Relaxed crystal structures

W6MoSi14N28 (R3), relaxed in r2SCAN+rVV10:
{"group": "R3", "cell": {"a": 7.654, "c": 29.792}, "sites": [["Mo", "3a", 0, 0, 0.3333], ["W", "9b", 0.7616, 0.9514, 0], ["W", "9b", 0.4753, 0.0952, 0], ["Si", "3a", 0, 0, 0.1001], ["Si", "9b", 0.2857, 0.8572, 0.1001], ["Si", "9b", 0.7141, 0.1427, 0.1001], ["Si", "3a", 0, 0, 0.8998], ["Si", "9b", 0.2857, 0.8572, 0.8998], ["Si", "9b", 0.7141, 0.1427, 0.8998], ["N", "3a", 0, 0, 0.0419], ["N", "9b", 0.2855, 0.8588, 0.042], ["N", "9b", 0.7135, 0.142, 0.0419], ["N", "3a", 0, 0, 0.9581], ["N", "9b", 0.2855, 0.8588, 0.958], ["N", "9b", 0.7135, 0.142, 0.9581], ["N", "3a", 0, 0, 0.7833], ["N", "9b", 0.2382, 0.0478, 0.1167], ["N", "9b", 0.5237, 0.9046, 0.1167], ["N", "3a", 0, 0, 0.5502], ["N", "9b", 0.2382, 0.0478, 0.8834], ["N", "9b", 0.5237, 0.9046, 0.8834]]}
